Relaxed surfaces of PtZn3 (Pm-3m)

Miller indices refer to the conventional cell with roughly a = 3.8 Å. A slab's termination, or an adsorbate's site, needn't be the most stable one. Unless it was free, the lattice is the bulk crystal's, which may come from another functional.

A (111) slab with O added as an adsorbate (OPt4Zn12), relaxed in RPBE with the first 8 atoms held:
17
Lattice="5.5296 0 0 2.7648 4.7888 0 0 0 20.9924" pbc="T T F"
Zn 4.173 2.409 5.676
Zn 6.887 2.409 5.676
Zn 5.53 4.759 5.676
Pt 0 0 5.928
Zn 1.373 0.793 8.056
Zn 4.157 0.793 8.056
Zn 2.765 3.203 8.056
Pt 5.53 3.193 8.295
Pt 2.765 1.596 10.266
Zn 5.53 1.618 10.466
Zn 4.166 3.98 10.466
Zn 6.893 3.98 10.466
Pt 0 0 12.463
Zn 4.213 2.433 13.006
Zn 6.846 2.433 13.006
Zn 5.53 4.712 13.006
O 2.765 1.596 13.983

A (111) slab with O added as an adsorbate (OPt4Zn12), relaxed in RPBE with the first 8 atoms held:
17
Lattice="5.5296 0 0 2.7648 4.7888 0 0 0 20.9924" pbc="T T F"
Zn 4.173 2.409 5.676
Zn 6.887 2.409 5.676
Zn 5.53 4.759 5.676
Pt 0 0 5.928
Zn 1.373 0.793 8.056
Zn 4.157 0.793 8.056
Zn 2.765 3.203 8.056
Pt 5.53 3.193 8.295
Pt 2.765 1.596 10.241
Zn 5.53 1.624 10.47
Zn 4.171 3.977 10.47
Zn 6.888 3.977 10.47
Pt 0 0 12.468
Zn 2.765 0.124 13.078
Zn 1.49 2.332 13.078
Zn 4.039 2.332 13.078
O 5.53 3.193 13.944

A (111) slab with CO added as an adsorbate (COPt4Zn12), relaxed in RPBE with the first 8 atoms held:
18
Lattice="5.5296 0 0 2.7648 4.7888 0 0 0 20.9924" pbc="T T F"
Zn 4.173 2.409 5.676
Zn 6.887 2.409 5.676
Zn 5.53 4.759 5.676
Pt 0 0 5.928
Zn 1.373 0.793 8.056
Zn 4.157 0.793 8.056
Zn 2.765 3.203 8.056
Pt 5.53 3.193 8.295
Pt 2.765 1.598 10.194
Zn 5.53 1.553 10.449
Zn 4.108 4.016 10.449
Zn 6.952 4.016 10.449
Zn 2.765 0.03 12.618
Zn 1.405 2.386 12.616
Zn 4.125 2.386 12.616
Pt 5.53 0.006 12.895
C 5.53 0.001 14.79
O 2.765 4.787 15.949
